Relaxed surfaces of Zr8C4O (P-4m2)

Miller indices refer to the conventional cell with roughly a = 4.6 Å, c = 9.6 Å. A slab's termination, or an adsorbate's site, needn't be the most stable one. Unless it was free, the lattice is the bulk crystal's, which may come from another functional.

A (100) slab (8 C, 2 O and 16 Zr atoms), relaxed in RPBE with the first 13 atoms held:
26
Lattice="4.6639 0 0 0 9.6393 0 0 0 21.9958" pbc="T T F"
Zr 0 2.254 6.243
C 2.332 2.38 6.221
C 0 9.623 6.188
Zr 0 7.359 6.333
Zr 2.332 0.12 6.405
Zr 2.332 4.655 6.367
O 2.332 0 8.582
Zr 2.332 2.519 8.582
C 2.332 4.82 8.582
Zr 0 4.948 8.582
Zr 2.332 7.121 8.582
C 0 7.274 8.582
Zr 0 9.501 8.582
C 0 0.01 10.922
Zr 2.332 0.143 10.882
Zr 0 2.332 10.938
C 2.332 2.402 10.949
Zr 2.332 4.721 10.881
Zr 0 7.301 10.874
Zr 2.332 7.176 13.045
Zr 2.332 2.583 13.144
Zr 0 9.474 13.12
Zr 0 5.018 13.173
O 2.332 9.622 13.237
C 2.332 4.823 13.308
C 0 7.272 13.254

A (100) slab (8 C, 2 O and 16 Zr atoms), relaxed in RPBE with the first 13 atoms held:
26
Lattice="4.6639 0 0 0 9.6393 0 0 0 21.9958" pbc="T T F"
O 2.332 0.002 6.244
C 2.332 4.804 6.168
C 0 7.267 6.214
Zr 0 5.001 6.314
Zr 2.332 2.557 6.359
Zr 2.332 7.159 6.421
Zr 0 9.475 6.367
C 0 0 8.582
Zr 2.332 0.138 8.582
Zr 0 2.328 8.582
C 2.332 2.365 8.582
Zr 2.332 4.692 8.582
Zr 0 7.311 8.582
O 2.332 0.023 10.878
Zr 2.332 2.484 10.887
C 2.332 4.787 10.92
Zr 0 4.935 10.943
Zr 2.332 7.105 10.921
C 0 7.257 10.924
Zr 0 9.509 10.876
Zr 2.332 0.11 13.064
Zr 2.332 4.628 13.127
Zr 0 2.239 13.24
Zr 0 7.362 13.156
C 2.332 2.364 13.26
C 0 9.618 13.288

A (100) slab with N added as an adsorbate (16 C, 1 N, 4 O and 32 Zr atoms), relaxed in RPBE with the first 26 atoms held:
53
Lattice="9.3278 0 0 0 9.6393 0 0 0 21.9958" pbc="T T F"
O 2.332 0.002 6.244
O 6.996 0.002 6.244
C 2.332 4.804 6.168
C 6.996 4.804 6.168
C 0 7.267 6.214
C 4.664 7.267 6.214
Zr 0 5.001 6.314
Zr 4.664 5.001 6.314
Zr 2.332 2.557 6.359
Zr 6.996 2.557 6.359
Zr 2.332 7.159 6.421
Zr 6.996 7.159 6.421
Zr 0 9.475 6.367
Zr 4.664 9.475 6.367
C 0 0 8.582
C 4.664 0 8.582
Zr 2.332 0.138 8.582
Zr 6.996 0.138 8.582
Zr 0 2.328 8.582
Zr 4.664 2.328 8.582
C 2.332 2.365 8.582
C 6.996 2.365 8.582
Zr 2.332 4.692 8.582
Zr 6.996 4.692 8.582
Zr 0 7.311 8.582
Zr 4.664 7.311 8.582
O 2.333 0.018 10.889
O 6.995 0.018 10.889
Zr 2.352 2.485 10.883
Zr 6.977 2.484 10.883
C 2.336 4.798 10.928
C 6.993 4.798 10.928
Zr 0 4.919 10.934
Zr 2.342 7.118 10.908
Zr 6.986 7.118 10.909
C 0 7.246 10.919
C 4.664 7.254 10.942
Zr 0 9.517 10.874
Zr 4.664 9.512 10.888
Zr 4.664 4.944 10.966
Zr 2.301 0.128 13.085
Zr 7.028 0.129 13.085
Zr 0 2.345 13.128
Zr 0 7.287 13.132
Zr 2.194 4.635 13.157
Zr 7.134 4.635 13.157
Zr 4.664 7.382 13.172
C 4.664 -0.001 13.306
Zr 4.664 2.247 13.277
C 2.338 2.379 13.257
C 6.991 2.379 13.257
N 0 4.762 13.27
C 0 9.588 13.305

A (100) slab with N added as an adsorbate (16 C, 1 N, 4 O and 32 Zr atoms), relaxed in RPBE with the first 26 atoms held:
53
Lattice="9.3278 0 0 0 9.6393 0 0 0 21.9958" pbc="T T F"
Zr 0 2.254 6.243
Zr 4.664 2.254 6.243
C 2.332 2.38 6.221
C 6.996 2.38 6.221
C 0 9.623 6.188
C 4.664 9.623 6.188
Zr 0 7.359 6.333
Zr 4.664 7.359 6.333
Zr 2.332 0.12 6.405
Zr 6.996 0.12 6.405
Zr 2.332 4.655 6.367
Zr 6.996 4.655 6.367
O 2.332 0 8.582
O 6.996 0 8.582
Zr 2.332 2.519 8.582
Zr 6.996 2.519 8.582
C 2.332 4.82 8.582
C 6.996 4.82 8.582
Zr 0 4.948 8.582
Zr 4.664 4.948 8.582
Zr 2.332 7.121 8.582
Zr 6.996 7.121 8.582
C 0 7.274 8.582
C 4.664 7.274 8.582
Zr 0 9.501 8.582
Zr 4.664 9.501 8.582
C 0 0.018 10.93
C 4.664 0.013 10.933
Zr 2.344 0.142 10.877
Zr 6.983 0.142 10.877
Zr 2.364 4.725 10.876
Zr 6.964 4.725 10.876
Zr 0 7.296 10.874
Zr 4.664 7.295 10.881
Zr 0 2.337 10.958
Zr 4.664 2.334 10.954
C 2.33 2.401 10.963
C 6.997 2.401 10.962
Zr 0 4.933 13.105
Zr 2.298 7.161 13.072
Zr 7.03 7.161 13.071
Zr 0.001 9.534 13.105
Zr 4.665 9.468 13.127
N 0.001 2.429 13.237
Zr 2.191 2.578 13.17
Zr 7.137 2.578 13.17
Zr 4.664 5.004 13.204
O 2.335 9.621 13.216
O 6.993 9.622 13.216
C 2.336 4.821 13.292
C 6.992 4.821 13.292
C 0 7.276 13.276
C 4.664 7.269 13.264

A (100) slab with C2Zr24O4 beyond the crystal's formula (18 C, 8 O and 56 Zr atoms), relaxed in r2SCAN:
82
Lattice="9.2672 0 0 0 9.5903 0 0 0 28.9008" pbc="T T F"
O 2.331 9.576 7.488
O 6.936 9.576 7.488
Zr 2.372 2.296 7.681
Zr 6.896 2.296 7.681
Zr 0 4.917 7.691
Zr 4.634 4.92 7.701
Zr 0 9.524 7.715
Zr 2.344 7.304 7.815
Zr 6.923 7.304 7.815
Zr 4.634 9.507 7.771
Zr 0 2.345 9.713
Zr 4.634 2.43 9.735
Zr 2.299 4.674 9.776
Zr 6.968 4.674 9.776
Zr 0 7.24 9.799
Zr 4.634 7.17 9.803
C 0 0.022 9.897
Zr 2.268 0.089 9.888
Zr 6.999 0.089 9.888
C 2.317 2.337 9.859
C 6.95 2.337 9.859
Zr 2.343 2.499 12.099
Zr 6.924 2.499 12.099
C 2.317 4.791 12.101
C 6.951 4.791 12.101
Zr 4.634 4.919 12.142
C 0 7.219 12.148
C 4.634 7.229 12.134
Zr 0 9.452 12.144
O 2.322 9.564 12.143
O 6.945 9.564 12.143
Zr 0 4.905 12.159
Zr 2.322 7.087 12.177
Zr 6.945 7.087 12.177
Zr 4.634 9.443 12.219
C 0 0.01 14.45
Zr 2.319 0.122 14.45
Zr 6.948 0.122 14.45
Zr 0 2.302 14.45
C 2.316 2.348 14.45
Zr 4.634 2.319 14.45
C 6.951 2.348 14.45
Zr 2.323 4.642 14.45
Zr 6.945 4.642 14.45
Zr 4.634 7.25 14.45
Zr 0 7.265 14.45
C 4.634 9.574 14.45
Zr 0 4.905 16.741
Zr 2.322 7.087 16.724
Zr 6.945 7.087 16.724
Zr 4.634 9.443 16.681
Zr 2.343 2.499 16.802
Zr 6.924 2.499 16.802
C 2.317 4.791 16.8
C 6.951 4.791 16.8
Zr 4.634 4.919 16.759
C 0 7.219 16.752
C 4.634 7.229 16.766
Zr 0 9.452 16.757
O 2.322 9.564 16.758
O 6.945 9.564 16.758
C 0 0.022 19.004
Zr 2.268 0.089 19.013
Zr 6.999 0.089 19.013
C 2.317 2.337 19.042
C 6.95 2.337 19.042
Zr 2.299 4.674 19.125
Zr 6.968 4.674 19.125
Zr 0 7.24 19.101
Zr 4.634 7.17 19.098
Zr 0 2.345 19.188
Zr 4.634 2.43 19.166
Zr 2.344 7.304 21.086
Zr 6.923 7.304 21.086
Zr 4.634 9.507 21.13
Zr 2.372 2.296 21.22
Zr 6.896 2.296 21.22
Zr 0 4.917 21.21
Zr 4.634 4.92 21.2
Zr 0 9.524 21.186
O 2.331 9.576 21.412
O 6.936 9.576 21.412

A (100) slab with C2Zr12O2 beyond the crystal's formula (6 C, 3 O and 20 Zr atoms), relaxed in r2SCAN:
29
Lattice="4.6336 0 0 0 9.5903 0 0 0 24.2672" pbc="T T F"
O 2.317 9.582 7.484
Zr 2.317 2.354 7.671
Zr 0 4.924 7.7
Zr 0 9.526 7.712
Zr 2.317 7.259 7.755
Zr 0 2.333 9.724
Zr 2.317 4.672 9.763
Zr 0 7.251 9.781
C 0 0.009 9.874
Zr 2.317 0.101 9.876
C 2.317 2.335 9.858
Zr 2.317 2.529 12.134
C 2.317 4.789 12.134
Zr 0 4.893 12.134
Zr 2.317 7.064 12.134
C 0 7.202 12.134
Zr 0 9.416 12.134
O 2.317 9.529 12.134
C 0 0.009 14.393
Zr 2.317 0.101 14.391
C 2.317 2.335 14.409
Zr 0 2.333 14.543
Zr 2.317 4.672 14.504
Zr 0 7.251 14.486
Zr 2.317 7.259 16.512
Zr 2.317 2.354 16.596
Zr 0 4.924 16.567
Zr 0 9.526 16.556
O 2.317 9.582 16.784

A (100) slab with Zr12O2 beyond the crystal's formula (8 C, 4 O and 28 Zr atoms), relaxed in r2SCAN:
40
Lattice="4.6336 0 0 0 9.5903 0 0 0 28.9008" pbc="T T F"
O 2.317 9.572 7.471
Zr 2.317 2.258 7.693
Zr 0 4.912 7.7
Zr 0 9.5 7.739
Zr 2.317 7.317 7.859
Zr 0 2.412 9.722
Zr 2.317 4.667 9.789
Zr 0 7.189 9.808
Zr 2.317 0.085 9.882
C 2.317 2.346 9.872
Zr 2.317 2.48 12.091
C 2.317 4.796 12.104
C 0 7.228 12.142
O 2.317 9.574 12.143
Zr 0 4.92 12.158
Zr 2.317 7.096 12.168
Zr 0 9.45 12.218
Zr 2.317 0.124 14.45
Zr 0 2.324 14.45
C 2.317 2.356 14.45
Zr 2.317 4.647 14.45
Zr 0 7.258 14.45
C 0 9.58 14.45
Zr 0 4.92 16.743
Zr 2.317 7.096 16.733
Zr 0 9.45 16.683
Zr 2.317 2.48 16.81
C 2.317 4.796 16.796
C 0 7.228 16.759
O 2.317 9.574 16.757
Zr 2.317 0.085 19.019
C 2.317 2.346 19.029
Zr 2.317 4.667 19.112
Zr 0 7.189 19.093
Zr 0 2.412 19.179
Zr 2.317 7.317 21.042
Zr 2.317 2.258 21.207
Zr 0 4.912 21.201
Zr 0 9.5 21.162
O 2.317 9.572 21.43

A (100) slab with Zr12O3 beyond the crystal's formula (20 C, 8 O and 52 Zr atoms), relaxed in r2SCAN:
80
Lattice="4.6336 0 0 0 19.1807 0 0 0 28.9008" pbc="T T F"
O 2.317 9.966 7.512
O 2.317 19.066 7.475
Zr 2.317 2.05 7.577
Zr 0 9.817 7.659
Zr 2.317 12.116 7.668
Zr 0 19.033 7.725
Zr 0 14.578 7.751
Zr 2.317 16.811 7.78
Zr 0 2.261 9.709
C 2.317 2.41 9.707
C 0 9.479 9.734
Zr 2.317 9.745 9.802
Zr 0 11.982 9.761
Zr 2.317 14.293 9.844
Zr 2.317 0.067 9.896
Zr 2.317 4.689 9.926
Zr 0 7.178 9.92
C 2.317 11.965 9.873
Zr 0 16.833 9.856
C 0 19.158 9.903
Zr 2.317 2.465 12.081
C 2.317 4.741 12.128
Zr 0 4.91 12.125
Zr 2.317 7.067 12.113
C 0 7.236 12.138
Zr 0 9.454 12.106
O 2.317 9.577 12.148
Zr 2.317 12.067 12.118
C 2.317 14.379 12.14
Zr 0 19.043 12.139
Zr 0 14.49 12.182
Zr 2.317 16.672 12.226
C 0 16.807 12.167
O 2.317 19.151 12.173
C 0 0.017 14.45
Zr 2.317 0.129 14.45
Zr 0 2.298 14.45
C 2.317 2.341 14.45
Zr 2.317 4.627 14.45
Zr 0 7.273 14.45
C 0 9.575 14.45
Zr 2.317 9.699 14.45
Zr 0 11.877 14.45
C 2.317 11.916 14.45
Zr 2.317 14.211 14.45
Zr 0 16.863 14.45
Zr 0 14.49 16.719
Zr 2.317 16.672 16.675
C 0 16.807 16.733
O 2.317 19.151 16.728
Zr 2.317 2.465 16.82
C 2.317 4.741 16.773
Zr 0 4.91 16.776
Zr 2.317 7.067 16.788
C 0 7.236 16.763
Zr 0 9.454 16.794
O 2.317 9.577 16.753
Zr 2.317 12.067 16.783
C 2.317 14.379 16.761
Zr 0 19.043 16.762
Zr 2.317 0.067 19.005
Zr 2.317 4.689 18.975
Zr 0 7.178 18.98
C 2.317 11.965 19.028
Zr 0 16.833 19.045
C 0 19.158 18.998
Zr 2.317 9.745 19.099
Zr 0 11.982 19.14
Zr 2.317 14.293 19.057
Zr 0 2.261 19.192
C 2.317 2.41 19.194
C 0 9.479 19.167
Zr 0 14.578 21.149
Zr 2.317 16.811 21.121
Zr 0 9.817 21.242
Zr 2.317 12.116 21.233
Zr 0 19.033 21.176
Zr 2.317 2.05 21.324
O 2.317 9.966 21.389
O 2.317 19.066 21.425

A (100) slab with C2Zr8O2 beyond the crystal's formula (18 C, 6 O and 40 Zr atoms), relaxed in r2SCAN:
64
Lattice="9.2672 0 0 0 9.5903 0 0 0 24.2672" pbc="T T F"
C 2.317 4.825 7.417
O 2.317 0.006 7.515
C 4.648 7.248 7.47
C 9.253 7.248 7.47
O 6.95 9.586 7.514
Zr 6.95 2.305 7.623
Zr 2.317 2.516 7.607
Zr 0.089 5.002 7.579
Zr 4.544 5.002 7.579
Zr 0.056 9.449 7.627
Zr 4.577 9.449 7.627
Zr 2.317 7.148 7.729
Zr 6.95 7.305 7.697
Zr 4.645 2.303 9.759
C 6.95 2.341 9.809
Zr 9.256 2.303 9.759
C 2.317 2.374 9.797
Zr 6.95 4.621 9.835
Zr 2.317 4.679 9.835
Zr 4.649 7.247 9.839
Zr 9.252 7.247 9.839
C 0.012 9.57 9.828
C 4.622 9.57 9.828
Zr 2.317 0.14 9.864
Zr 6.95 0.112 9.867
Zr 2.317 2.503 12.134
Zr 6.95 2.48 12.134
C 2.317 4.787 12.134
C 6.95 4.778 12.134
Zr 4.643 4.891 12.134
Zr 9.257 4.891 12.134
Zr 2.317 7.063 12.134
Zr 6.95 7.069 12.134
C 0 7.223 12.134
C 4.633 7.223 12.134
Zr 0.007 9.451 12.134
Zr 4.627 9.451 12.134
O 6.95 9.53 12.134
O 2.317 9.562 12.134
Zr 2.317 0.14 14.403
Zr 6.95 0.112 14.4
Zr 6.95 4.621 14.433
Zr 2.317 4.679 14.432
Zr 4.649 7.247 14.428
Zr 9.252 7.247 14.428
C 0.012 9.57 14.44
C 4.622 9.57 14.44
Zr 4.645 2.303 14.508
C 6.95 2.341 14.458
Zr 9.256 2.303 14.508
C 2.317 2.374 14.47
Zr 2.317 7.148 16.539
Zr 6.95 2.305 16.644
Zr 6.95 7.305 16.57
Zr 0.056 9.449 16.641
Zr 4.577 9.449 16.641
Zr 2.317 2.516 16.66
Zr 0.089 5.002 16.688
Zr 4.544 5.002 16.688
O 2.317 0.006 16.752
C 4.648 7.248 16.797
C 9.253 7.248 16.797
O 6.95 9.586 16.753
C 2.317 4.825 16.85

A (100) slab with Zr8O2 beyond the crystal's formula (16 C, 6 O and 40 Zr atoms), relaxed in r2SCAN:
62
Lattice="9.2672 0 0 0 9.5903 0 0 0 24.2672" pbc="T T F"
C 2.304 4.828 7.391
C 0 7.232 7.467
O 2.324 9.559 7.512
O 6.982 9.583 7.496
Zr 6.919 2.32 7.632
Zr 2.333 2.514 7.61
Zr 4.526 4.945 7.606
Zr 0.09 4.962 7.612
Zr 0.046 9.453 7.639
Zr 2.249 7.135 7.706
Zr 7.015 7.295 7.692
Zr 4.595 9.548 7.682
Zr 4.639 2.312 9.734
C 6.962 2.339 9.823
Zr 9.261 2.317 9.756
C 2.304 2.368 9.822
Zr 2.343 4.683 9.824
Zr 6.9 4.651 9.794
Zr 4.682 7.23 9.819
Zr 9.235 7.25 9.831
C 0.013 9.574 9.837
C 4.623 9.567 9.844
Zr 2.325 0.134 9.857
Zr 6.947 0.109 9.863
Zr 2.332 2.505 12.134
Zr 6.936 2.503 12.134
C 2.313 4.793 12.134
C 6.953 4.778 12.134
Zr 4.641 4.889 12.134
Zr 9.256 4.887 12.134
Zr 2.313 7.068 12.134
Zr 6.95 7.064 12.134
C 0.003 7.217 12.134
C 4.628 7.224 12.134
Zr 0.002 9.444 12.134
Zr 4.634 9.436 12.134
O 6.955 9.539 12.134
O 2.315 9.555 12.134
Zr 2.325 0.134 14.41
Zr 6.947 0.109 14.405
C 6.962 2.339 14.444
C 2.304 2.368 14.445
Zr 2.343 4.683 14.443
Zr 4.682 7.23 14.448
Zr 9.235 7.25 14.436
C 0.013 9.574 14.43
C 4.623 9.567 14.423
Zr 4.639 2.312 14.533
Zr 9.261 2.317 14.511
Zr 6.9 4.651 14.473
Zr 6.919 2.32 16.636
Zr 2.249 7.135 16.562
Zr 7.015 7.295 16.575
Zr 0.046 9.453 16.628
Zr 4.595 9.548 16.585
Zr 2.333 2.514 16.657
Zr 4.526 4.945 16.661
Zr 0.09 4.962 16.656
C 0 7.232 16.8
O 2.324 9.559 16.755
O 6.982 9.583 16.772
C 2.304 4.828 16.876

A (100) slab with C2Zr4O beyond the crystal's formula (10 C, 3 O and 20 Zr atoms), relaxed in r2SCAN:
33
Lattice="4.6336 0 0 0 9.5903 0 0 0 24.2672" pbc="T T F"
C 2.317 4.775 7.432
C 0 7.235 7.499
O 2.317 9.57 7.529
Zr 2.317 2.539 7.589
Zr 0 4.975 7.572
Zr 0 9.424 7.623
Zr 2.317 7.127 7.717
Zr 2.317 0.133 9.845
Zr 0 2.311 9.802
C 2.317 2.367 9.777
Zr 2.317 4.674 9.839
C 0 9.584 9.807
Zr 0 7.244 9.851
Zr 2.317 2.494 12.134
C 2.317 4.795 12.134
Zr 0 4.896 12.134
Zr 2.317 7.077 12.134
C 0 7.234 12.134
Zr 0 9.46 12.134
O 2.317 9.563 12.134
Zr 2.317 0.133 14.423
Zr 2.317 4.674 14.429
Zr 0 7.244 14.416
Zr 0 2.311 14.465
C 2.317 2.367 14.49
C 0 9.584 14.46
Zr 2.317 7.127 16.55
Zr 0 9.424 16.645
Zr 2.317 2.539 16.678
Zr 0 4.975 16.696
O 2.317 9.57 16.738
C 2.317 4.775 16.836
C 0 7.235 16.769

A (100) slab with C2Zr16O3 beyond the crystal's formula (14 C, 6 O and 40 Zr atoms), relaxed in r2SCAN:
60
Lattice="9.2672 0 0 0 9.5903 0 0 0 24.2672" pbc="T T F"
C 0 7.265 7.423
O 2.297 0 7.508
O 6.97 0 7.508
Zr 0 9.47 7.635
Zr 2.355 2.381 7.657
Zr 6.912 2.381 7.657
Zr 4.634 4.935 7.681
Zr 0 4.989 7.673
Zr 2.239 7.28 7.692
Zr 7.029 7.28 7.692
Zr 4.634 9.567 7.694
Zr 0 2.327 9.74
Zr 4.634 2.315 9.727
C 2.305 2.329 9.845
C 6.962 2.329 9.845
Zr 2.35 4.66 9.778
Zr 6.917 4.66 9.778
Zr 4.634 7.218 9.789
Zr 0 7.253 9.814
C 0 9.586 9.845
Zr 2.319 0.103 9.874
Zr 6.948 0.103 9.874
C 4.634 9.561 9.851
Zr 2.327 2.515 12.134
Zr 6.94 2.515 12.134
C 2.313 4.782 12.134
C 6.954 4.782 12.134
Zr 0 4.881 12.134
Zr 4.634 4.89 12.134
Zr 2.315 7.054 12.134
Zr 6.952 7.054 12.134
C 0 7.203 12.134
C 4.634 7.208 12.134
Zr 0 9.427 12.134
Zr 4.634 9.414 12.134
O 2.311 9.533 12.134
O 6.956 9.533 12.134
Zr 2.319 0.103 14.393
Zr 6.948 0.103 14.393
C 2.305 2.329 14.423
C 6.962 2.329 14.423
C 0 9.586 14.422
C 4.634 9.561 14.416
Zr 0 2.327 14.527
Zr 4.634 2.315 14.54
Zr 2.35 4.66 14.49
Zr 6.917 4.66 14.49
Zr 4.634 7.218 14.478
Zr 0 7.253 14.453
Zr 2.355 2.381 16.61
Zr 6.912 2.381 16.61
Zr 4.634 4.935 16.586
Zr 0 4.989 16.595
Zr 2.239 7.28 16.575
Zr 7.029 7.28 16.575
Zr 0 9.47 16.632
Zr 4.634 9.567 16.573
O 2.297 0 16.759
O 6.97 0 16.759
C 0 7.265 16.845

A (100) slab with Zr4O2 beyond the crystal's formula (16 C, 6 O and 36 Zr atoms), relaxed in r2SCAN:
58
Lattice="4.6336 0 0 0 19.1807 0 0 0 24.2672" pbc="T T F"
O 2.317 0 7.52
O 2.317 9.891 7.506
C 2.317 14.416 7.458
C 0 16.792 7.507
Zr 2.317 2.165 7.601
Zr 0 9.778 7.649
Zr 2.317 12.128 7.621
Zr 0 14.561 7.589
Zr 2.317 16.7 7.726
Zr 0 18.992 7.656
Zr 0 2.291 9.714
C 2.317 2.411 9.735
C 0 9.483 9.751
Zr 2.317 9.71 9.804
Zr 0 11.886 9.81
C 2.317 11.97 9.838
C 0 19.151 9.837
Zr 2.317 0.117 9.879
Zr 0 7.181 9.944
Zr 2.317 14.253 9.857
Zr 0 16.845 9.869
Zr 2.317 4.684 9.954
Zr 2.317 2.446 12.134
C 2.317 4.717 12.134
Zr 0 4.904 12.134
Zr 2.317 7.08 12.134
C 0 7.235 12.134
Zr 0 9.462 12.134
O 2.317 9.567 12.134
Zr 2.317 12.043 12.134
C 2.317 14.362 12.134
Zr 0 14.494 12.134
Zr 2.317 16.668 12.134
C 0 16.814 12.134
Zr 0 19.069 12.134
O 2.317 19.153 12.134
Zr 2.317 4.684 14.313
Zr 0 7.181 14.323
Zr 2.317 0.117 14.388
C 2.317 11.97 14.43
Zr 2.317 14.253 14.411
Zr 0 16.845 14.398
C 0 19.151 14.43
C 2.317 2.411 14.532
C 0 9.483 14.516
Zr 2.317 9.71 14.463
Zr 0 11.886 14.457
Zr 0 2.291 14.553
Zr 2.317 16.7 16.542
Zr 0 9.778 16.619
Zr 2.317 12.128 16.646
Zr 0 18.992 16.611
O 2.317 0 16.747
Zr 2.317 2.165 16.666
Zr 0 14.561 16.678
O 2.317 9.891 16.761
C 2.317 14.416 16.809
C 0 16.792 16.76

A (100) slab with C2Zr10O3 beyond the crystal's formula (22 C, 8 O and 50 Zr atoms), relaxed in r2SCAN:
80
Lattice="4.6336 0 0 0 19.1807 0 0 0 28.9008" pbc="T T F"
O 2.317 9.919 7.514
C 0 16.785 7.477
O 2.317 18.915 7.548
Zr 0 18.886 7.595
Zr 0 9.802 7.662
Zr 2.317 12.058 7.665
Zr 0 14.557 7.695
Zr 2.317 16.754 7.767
C 2.317 2.43 9.75
C 0 9.462 9.747
C 0 0.031 9.778
Zr 2.317 0.175 9.767
Zr 2.317 9.718 9.811
Zr 0 11.926 9.775
Zr 0 2.331 9.887
Zr 2.317 4.667 9.944
Zr 0 7.182 9.937
C 2.317 11.945 9.88
Zr 2.317 14.235 9.868
Zr 0 16.83 9.856
O 2.317 0.002 12.123
Zr 2.317 2.458 12.145
C 2.317 4.744 12.144
Zr 0 4.905 12.136
Zr 2.317 7.064 12.124
C 0 7.235 12.138
Zr 0 9.454 12.118
Zr 2.317 12.059 12.129
C 2.317 14.39 12.14
Zr 0 19.057 12.1
O 2.317 9.564 12.157
Zr 0 14.51 12.191
Zr 2.317 16.702 12.162
C 0 16.813 12.153
C 0 0.011 14.45
Zr 2.317 0.114 14.45
Zr 0 2.303 14.45
C 2.317 2.331 14.45
Zr 2.317 4.649 14.45
Zr 0 7.264 14.45
C 0 9.574 14.45
Zr 2.317 9.703 14.45
Zr 0 11.884 14.45
C 2.317 11.927 14.45
Zr 2.317 14.226 14.45
Zr 0 16.899 14.45
O 2.317 9.564 16.743
Zr 0 14.51 16.709
Zr 2.317 16.702 16.739
C 0 16.813 16.748
O 2.317 0.002 16.778
Zr 2.317 2.458 16.755
C 2.317 4.744 16.757
Zr 0 4.905 16.764
Zr 2.317 7.064 16.776
C 0 7.235 16.762
Zr 0 9.454 16.783
Zr 2.317 12.059 16.772
C 2.317 14.39 16.761
Zr 0 19.057 16.801
Zr 0 2.331 19.014
Zr 2.317 4.667 18.957
Zr 0 7.182 18.964
C 2.317 11.945 19.021
Zr 2.317 14.235 19.033
Zr 0 16.83 19.045
C 0 0.031 19.123
Zr 2.317 0.175 19.134
Zr 2.317 9.718 19.09
Zr 0 11.926 19.126
C 2.317 2.43 19.151
C 0 9.462 19.154
Zr 2.317 16.754 21.133
Zr 0 9.802 21.239
Zr 2.317 12.058 21.236
Zr 0 14.557 21.205
Zr 0 18.886 21.306
O 2.317 9.919 21.387
C 0 16.785 21.424
O 2.317 18.915 21.352
